Relaxed crystal structures

Zr3AlO (Cmcm), relaxed in r2SCAN:
{"group": "Cmcm", "cell": {"a": 3.388, "b": 11.424, "c": 8.91}, "sites": [["Zr", "4c", 0, 0.0462, 0.25], ["Zr", "8f", 0, 0.3673, 0.046], ["Al", "4c", 0, 0.7447, 0.25], ["O", "4a", 0, 0, 0]]}

Zr6O2N (Pnnm), relaxed in r2SCAN:
{"group": "Pnnm", "cell": {"a": 5.187, "b": 5.664, "c": 9.808}, "sites": [["Zr", "4g", 0.2556, 0.1751, 0], ["Zr", "8h", 0.2484, 0.6602, 0.168], ["O", "4e", 0, 0, 0.161], ["N", "2c", 0, 0.5, 0]]}

Zr6O2N (P-31m), relaxed in r2SCAN:
{"group": "P-31m", "cell": {"a": 5.636, "c": 5.212}, "sites": [["Zr", "6k", 0.3287, 0, 0.2478], ["N", "1a", 0, 0, 0], ["O", "2d", "1/3", "2/3", 0.5]]}

Zr4CuO2 (Cmcm), relaxed in r2SCAN:
{"group": "Cmcm", "cell": {"a": 3.395, "b": 11.008, "c": 11.356}, "sites": [["Zr", "4a", 0, 0, 0], ["Zr", "4c", 0, 0.4328, 0.25], ["Zr", "8f", 0, 0.2627, 0.6076], ["Cu", "4c", 0, 0.1177, 0.25], ["O", "8f", 0, 0.3752, 0.0635]]}

HfZr2O (Pnna), relaxed in r2SCAN:
{"group": "Pnna", "cell": {"a": 5.652, "b": 5.163, "c": 9.758}, "sites": [["Hf", "4d", 0.0965, 0.25, 0.25], ["Zr", "8e", 0.0798, 0.2448, 0.583], ["O", "4c", 0.25, 0, 0.0829]]}

HfZr2O (C2/c), relaxed in r2SCAN:
{"group": "C2/c", "cell": {"a": 9.715, "b": 5.647, "c": 6.116, "beta": 122.4}, "sites": [["Hf", "4e", 0, 0.9072, 0.25], ["Zr", "8f", 0.1704, 0.5812, 0.7513], ["O", "4c", 0.25, 0.25, 0]]}

Zr5Sn3O (P63/mcm), relaxed in PBEsol:
{"group": "P6_3/mcm", "cell": {"a": 8.372, "c": 5.7}, "sites": [["Zr", "4d", "1/3", "2/3", 0], ["Zr", "6g", 0.2281, 0, 0.25], ["Sn", "6g", 0.5969, 0, 0.25], ["O", "2b", 0, 0, 0]]}
